Relaxed structures: In0.25Ga0.75As0.1875Sb0.8125/In0.8125Al0.1875As0.5Sb0.5 on GaSb(001)

Each layer is strained to the substrate's lattice, and an alloy is one quasirandom cell.

Bulk In0.8125Al0.1875As0.5Sb0.5, strained in its (001) plane (3 Al, 8 As, 13 In and 8 Sb atoms), relaxed in r2SCAN+rVV10:
32
Lattice="8.6394 0 0 0 8.6394 0 0 0 12.6955" pbc="T T T"
In 4.347 0.153 0.635
In 8.621 0.019 0.771
In 4.237 4.221 0.768
Al 0.124 4.287 0.891
As 2.113 4.264 2.341
Sb 6.543 4.29 2.346
Sb 2.201 0.043 2.42
Sb 6.443 0.045 2.465
In 2.211 6.352 3.964
In 2.128 2.279 4.078
In 6.39 6.444 4.083
In 6.508 2.214 4.189
As 4.285 2.195 5.595
As 4.272 6.423 5.614
As 0.032 2.301 5.699
Sb 0.01 6.363 5.712
In 4.249 0.001 7.065
In 0.074 0.119 7.161
In 4.324 4.291 7.174
Al 8.628 4.195 7.269
As 2.08 4.274 8.595
As 2.186 0.036 8.689
As 6.547 4.171 8.669
Sb 6.457 0.1 8.793
In 2.121 6.449 10.088
In 2.219 2.189 10.216
In 6.53 6.32 10.205
Al 6.404 2.304 10.299
As 4.387 2.245 11.723
Sb 4.287 6.455 11.814
Sb 8.581 2.282 11.856
Sb 0.051 6.351 11.943

A superlattice of the two layers (4 Al, 16 As, 17 Ga, 27 In and 32 Sb atoms), relaxed in r2SCAN:
96
Lattice="8.6394 0 0 0 8.6394 0 0 0 37.4821" pbc="T T T"
Ga 4.304 4.349 0.745
In 0.126 0.04 0.796
Ga 8.638 4.278 0.779
Ga 4.205 8.595 0.753
Sb 6.388 8.579 2.249
Sb 2.158 4.393 2.266
Sb 6.468 4.379 2.276
As 2.27 8.559 2.308
In 2.189 2.077 3.817
Ga 6.473 6.506 3.829
Ga 2.183 6.563 3.773
In 6.462 2.136 3.932
Sb 0.016 6.523 5.332
Sb 4.317 6.507 5.346
Sb 0.044 2.123 5.594
Sb 4.282 2.127 5.603
Ga 4.324 4.385 6.904
Ga 8.637 4.404 6.94
Ga 0.082 8.552 7.048
Ga 4.245 8.564 7.021
Sb 2.192 4.446 8.4
As 2.184 8.5 8.41
Sb 6.443 4.367 8.475
Sb 6.462 8.608 8.494
In 2.181 2.065 9.859
Ga 2.264 6.566 9.95
Ga 6.45 2.161 9.97
Ga 6.349 6.5 10.053
Sb 0.017 6.46 11.355
Sb 8.58 2.213 11.494
As 4.28 6.537 11.455
Sb 4.369 2.127 11.58
Ga 0.016 4.396 12.937
Ga 4.306 4.476 12.864
Ga 4.276 8.502 13.035
In 0.061 8.592 13.108
Sb 2.181 4.425 14.42
Sb 6.466 4.462 14.407
As 2.274 8.516 14.522
Sb 6.387 8.524 14.642
In 2.197 2.082 15.964
Ga 2.187 6.543 16.008
In 6.472 2.252 16.1
Ga 6.492 6.407 16.172
Sb 0.07 6.391 17.619
Sb 4.288 6.449 17.604
Sb 4.283 2.179 17.752
Sb 0.064 2.258 17.753
In 0.005 8.604 19.306
Al 0.147 4.36 19.364
In 4.189 4.351 19.426
In 4.333 8.598 19.36
As 2.05 4.34 20.934
Sb 6.58 4.34 20.864
Sb 6.506 0.005 21.057
Sb 2.148 8.629 21.053
In 2.116 2.296 22.61
In 2.162 6.349 22.628
In 6.514 2.24 22.696
In 6.428 6.424 22.685
As 4.29 2.204 24.113
As 0.024 2.316 24.237
As 4.286 6.418 24.182
Sb 8.629 6.36 24.362
In 4.261 0.013 25.605
In 0.068 0.153 25.723
In 4.327 4.28 25.723
Al 8.626 4.173 25.845
As 2.083 4.264 27.145
As 2.191 0.038 27.227
As 6.546 4.158 27.22
Sb 6.457 0.102 27.348
In 2.112 6.447 28.626
In 6.538 6.31 28.745
In 2.209 2.182 28.757
Al 6.407 2.3 28.838
As 4.387 2.25 30.227
Sb 4.288 6.445 30.335
Sb 8.573 2.281 30.397
Sb 0.05 6.343 30.498
In 4.358 0.162 31.806
In 8.616 0.021 32.01
In 4.245 4.204 31.971
Al 0.119 4.272 32.141
As 2.139 4.225 33.547
Sb 2.234 0.069 33.598
Sb 6.52 4.261 33.588
Sb 6.412 0.068 33.666
In 2.277 6.358 35.08
In 2.178 2.26 35.315
In 6.314 6.462 35.252
In 6.448 2.19 35.451
Sb 0.028 6.385 36.709
As 0.037 2.261 36.865
As 4.241 6.45 36.853
As 4.266 2.174 36.954
